Relaxed structures: CuC2N3

In CuC2N3, one N atom in 24 (next to 1 C) was replaced by Ge or Se. All runs used one cell of 48 atoms, in which the atoms and the lattice relaxed.

CuC2N3 (Cmcm), relaxed in HSE06+D3(BJ):
{"group": "Cmcm", "cell": {"a": 3.507, "b": 5.998, "c": 15.505}, "sites": [["C", "8f", 0, 0.1907, 0.6766], ["Cu", "4a", 0, 0, 0], ["N", "4c", 0, 0.2885, 0.75], ["N", "8f", 0, 0.1236, 0.6065]]}

Ge substituting for N (next to 1 C) in CuC2N3 (Cmcm), 1 in 24, spin-polarized, relaxed in r2SCAN+D3(BJ):
48
Lattice="3.3935 6.0088 -0.0508 -3.3935 6.0088 -0.0508 3.3935 -0.1362 15.7664" pbc="T T T"
Cu -3.328 5.982 -0.032
Cu -0.066 5.982 -0.032
Cu 1.697 2.951 0.125
N 1.697 8.218 1.411
N -0.037 5.289 1.629
N 0.037 11.298 1.578
N -1.697 8.265 1.723
C 1.697 7.806 2.5
C 0.001 4.956 2.746
C 3.393 4.956 2.746
C 1.697 1.882 2.877
N 1.697 7.227 3.646
N 0.058 4.409 3.905
N 3.336 4.409 3.905
N -1.697 7.312 3.971
C 1.697 7.92 4.735
C -0.003 4.941 5.062
C 3.397 4.941 5.062
C 1.697 1.89 5.163
N 1.697 8.457 5.767
N -0.06 5.243 6.197
N 3.453 5.243 6.197
N 1.697 2.274 6.262
Cu 1.697 9.856 7.029
Cu 1.697 2.956 7.911
Cu -0.252 5.711 7.967
Cu 3.646 5.711 7.967
Ge 1.697 9.3 9.188
N 1.697 3.637 9.558
N -0.041 6.567 9.572
N 3.435 6.567 9.572
C 1.697 4.032 10.655
C -0.029 6.939 10.678
C 3.423 6.939 10.678
C 1.697 10.185 10.735
N 1.697 4.616 11.792
N 3.414 7.504 11.831
N 3.373 1.495 11.882
N 5.09 4.46 12.015
C 1.697 4.017 12.925
C 0.001 6.932 12.976
C 3.393 6.932 12.976
C 5.09 3.912 13.156
N 1.697 3.618 14.018
N 3.412 0.552 14.134
N 3.375 6.561 14.083
N 5.09 3.56 14.275
Cu 1.697 2.85 15.625

Ge substituting for N (next to 1 C) in CuC2N3 (Cmcm), 1 in 24, spin-polarized, relaxed in rVV10:
48
Lattice="3.4334 6.0741 -0.0659 -3.4334 6.0741 -0.0659 3.4334 -0.1748 16.0768" pbc="T T T"
Cu -3.369 6.039 -0.045
Cu -0.064 6.039 -0.045
Cu 1.717 2.986 0.138
N 1.717 8.381 1.423
N 0.036 11.493 1.599
N -0.036 5.419 1.665
N 1.717 2.355 1.828
C 1.717 7.984 2.527
C 0.001 5.099 2.796
C 3.432 5.099 2.796
C 1.717 1.983 2.941
N 1.717 7.414 3.688
N 0.058 4.557 3.968
N 3.376 4.557 3.968
N -1.717 7.474 4.029
C 1.717 8.115 4.784
C 0.01 5.095 5.136
C 3.424 5.095 5.136
C 1.717 1.985 5.246
N 1.717 8.653 5.825
N -0.033 5.397 6.279
N 3.466 5.397 6.279
N 1.717 2.364 6.357
Cu 1.717 9.915 7.237
Cu 1.717 2.972 8.051
Cu -0.193 5.814 8.069
Cu 3.627 5.814 8.069
Ge 1.717 9.243 9.402
N 1.717 3.562 9.75
N -0.033 6.538 9.757
N 3.466 6.538 9.757
C 1.717 3.948 10.859
C -0.027 6.884 10.881
C 3.461 6.884 10.881
C 1.717 10.197 10.956
N 1.717 4.531 12.008
N 3.405 1.361 12.118
N 3.462 7.435 12.052
N 5.15 4.366 12.266
C 1.717 3.927 13.151
C -0.001 6.862 13.208
C 3.434 6.862 13.208
C 1.717 9.902 13.354
N 1.717 3.532 14.255
N 0.018 6.501 14.329
N 3.415 6.501 14.329
N 5.15 3.477 14.549
Cu 1.717 2.841 15.914

Ge substituting for N (next to 1 C) in CuC2N3 (Cmcm), 1 in 24, spin-polarized, relaxed in HSE06+D3(BJ):
48
Lattice="3.4886 6.155 -0.0527 -3.4886 6.155 -0.0527 3.4886 -0.145 15.7019" pbc="T T T"
Cu -3.441 6.131 -0.033
Cu -0.047 6.131 -0.033
Cu 1.744 3.022 0.135
N 1.744 8.385 1.402
N -0.033 5.403 1.632
N 0.033 11.558 1.58
N -1.744 8.433 1.728
C 1.744 7.964 2.482
C 0.011 5.041 2.732
C 3.478 5.041 2.732
C -1.744 8.026 2.812
N 1.744 7.397 3.632
N 0.078 4.486 3.884
N 3.411 4.486 3.884
N -1.744 7.436 3.95
C 1.744 8.113 4.706
C 0 5.019 5.037
C 3.489 5.019 5.037
C 1.744 1.87 5.14
N 1.744 8.684 5.711
N 1.744 2.277 6.224
N -0.066 5.351 6.154
N 3.555 5.351 6.154
Cu 1.744 10.075 7.015
Cu 1.744 2.992 7.879
Cu -0.176 5.915 7.905
Cu 3.665 5.915 7.905
Ge 1.744 9.536 9.208
N 1.744 3.733 9.521
N -0.034 6.748 9.535
N 3.523 6.748 9.535
C 1.744 4.152 10.602
C -0.03 7.13 10.63
C 3.518 7.13 10.63
C 1.744 10.456 10.724
N 1.744 4.741 11.735
N 3.457 1.541 11.832
N 3.521 7.696 11.779
N 5.233 4.642 11.993
C 1.744 4.137 12.865
C 3.492 7.121 12.92
C 3.485 0.966 12.973
C 5.233 4.063 13.123
N 1.744 3.714 13.942
N 3.469 6.733 14.014
N 3.508 0.578 14.066
N 5.233 3.662 14.216
Cu 1.744 2.892 15.545

Se substituting for N (next to 1 C) in CuC2N3 (Cmcm), 1 in 24, spin-polarized, relaxed in r2SCAN+D3(BJ):
48
Lattice="3.4596 5.8902 0.0384 -3.4596 5.8902 0.0384 3.4596 0.1036 15.4884" pbc="T T T"
Cu 0.002 0.013 0.023
Cu 1.73 3.035 0.061
Cu -0.002 5.903 0.061
N -0.007 5.177 1.7
N -1.73 8.151 1.719
N 1.73 8.159 1.664
N 0.007 11.068 1.738
C -0.01 4.789 2.8
C 1.73 7.743 2.754
C -1.73 7.754 2.815
C 0.01 10.679 2.838
N -0.024 4.197 3.935
N 1.73 7.109 3.862
N -1.73 7.16 3.951
N 0.024 10.087 3.973
C 1.73 1.847 5.059
C -0.011 4.772 5.084
C 3.47 4.772 5.084
C 1.73 7.595 5.054
N 1.73 2.229 6.16
N 0.008 5.161 6.182
N 3.451 5.161 6.182
N 1.73 7.859 6.188
Cu 1.73 3.046 7.757
Cu -0.036 5.895 7.859
Cu 3.496 5.895 7.859
Cu 1.73 7.794 8.068
Se 1.73 10.098 8.802
N 1.73 3.822 9.377
N 0.22 6.949 9.359
N 3.239 6.949 9.359
C 1.73 4.213 10.475
C 0.061 7.198 10.5
C 3.398 7.198 10.5
C 1.73 9.825 10.566
N 3.351 1.791 11.626
N 5.189 4.669 11.591
N 1.73 4.809 11.612
N 3.568 7.681 11.664
C 3.416 1.207 12.764
C 1.73 4.225 12.756
C 5.189 4.167 12.784
C 3.503 7.097 12.803
N 3.445 0.832 13.868
N 1.73 3.843 13.856
N 5.189 3.84 13.903
N 3.474 6.722 13.906
Cu 1.73 3.143 15.501

Se substituting for N (next to 1 C) in CuC2N3 (Cmcm), 1 in 24, spin-polarized, relaxed in rVV10:
48
Lattice="3.518 5.9775 0.071 -3.518 5.9775 0.071 3.518 0.189 15.7544" pbc="T T T"
Cu 0.015 0.018 0.023
Cu 1.759 3.074 0.091
Cu -0.015 5.995 0.094
N 1.759 2.371 1.757
N -0.013 5.341 1.781
N 1.759 8.361 1.751
N 0.013 11.319 1.852
C 1.759 1.979 2.865
C -0.016 4.957 2.893
C 1.759 7.945 2.852
C 0.016 10.935 2.964
N -0.029 4.363 4.04
N 1.759 7.305 3.968
N -1.759 7.363 4.084
N 0.029 10.34 4.111
C 1.759 1.971 5.166
C -0.024 4.937 5.2
C 3.542 4.937 5.2
C 1.759 7.789 5.171
N 1.759 2.353 6.276
N -0.014 5.319 6.311
N 3.532 5.319 6.311
N 1.759 8.043 6.318
Cu 1.759 3.117 7.916
Cu -0.031 6.044 8.009
Cu 3.549 6.044 8.009
Cu 1.759 7.99 8.215
Se 1.759 10.268 9.038
N 1.759 3.862 9.567
N 0.22 7.047 9.56
N 3.298 7.047 9.56
C 1.759 4.258 10.673
C 0.062 7.289 10.712
C 3.456 7.289 10.712
C 1.759 9.951 10.823
N 3.402 1.794 11.816
N 5.277 4.713 11.822
N 1.759 4.865 11.817
N 3.634 7.771 11.887
C 3.478 1.213 12.967
C 5.277 4.228 13.031
C 1.759 4.28 12.971
C 3.558 7.191 13.038
N 3.512 0.851 14.085
N 1.759 3.902 14.083
N 5.277 3.914 14.163
N 3.524 6.829 14.156
Cu 1.759 3.264 15.77

Se substituting for N (next to 1 C) in CuC2N3 (Cmcm), 1 in 24, spin-polarized, relaxed in HSE06+D3(BJ):
48
Lattice="3.562 6.0529 0.0386 -3.562 6.0529 0.0386 3.562 0.1075 15.3913" pbc="T T T"
Cu 0.012 0.015 0.023
Cu 1.781 3.091 0.089
Cu -0.012 6.068 0.062
N 1.781 8.337 1.633
N -0.016 5.28 1.693
N -1.781 8.321 1.739
N 0.016 11.333 1.731
C 1.781 7.886 2.702
C -0.018 4.871 2.778
C -1.781 7.902 2.82
C 0.018 10.924 2.817
N 1.781 7.239 3.8
N -0.029 4.278 3.912
N -1.781 7.305 3.952
N 0.029 10.331 3.95
C 1.781 1.844 5.05
C 1.781 7.731 4.987
C -0.006 4.867 5.052
C 3.568 4.867 5.052
N 1.781 2.261 6.131
N 0.021 5.287 6.132
N 3.541 5.287 6.132
N 1.781 8.017 6.108
Cu 1.781 3.138 7.714
Cu -0.001 6.087 7.795
Cu 3.563 6.087 7.795
Cu 1.781 8.176 7.988
Se 1.781 10.404 8.782
N 1.781 3.968 9.326
N 0.208 7.135 9.315
N 3.354 7.135 9.315
C 1.781 4.393 10.404
C 0.061 7.439 10.432
C 3.501 7.439 10.432
C 1.781 10.15 10.543
N 1.781 4.999 11.534
N 3.449 1.884 11.551
N 5.343 4.839 11.552
N 3.675 7.937 11.59
C 3.52 1.29 12.683
C 5.343 4.325 12.741
C 1.781 4.404 12.669
C 3.604 7.343 12.722
N 3.553 0.884 13.768
N 1.781 3.989 13.75
N 5.343 3.965 13.84
N 3.571 6.937 13.807
Cu 1.781 3.219 15.383
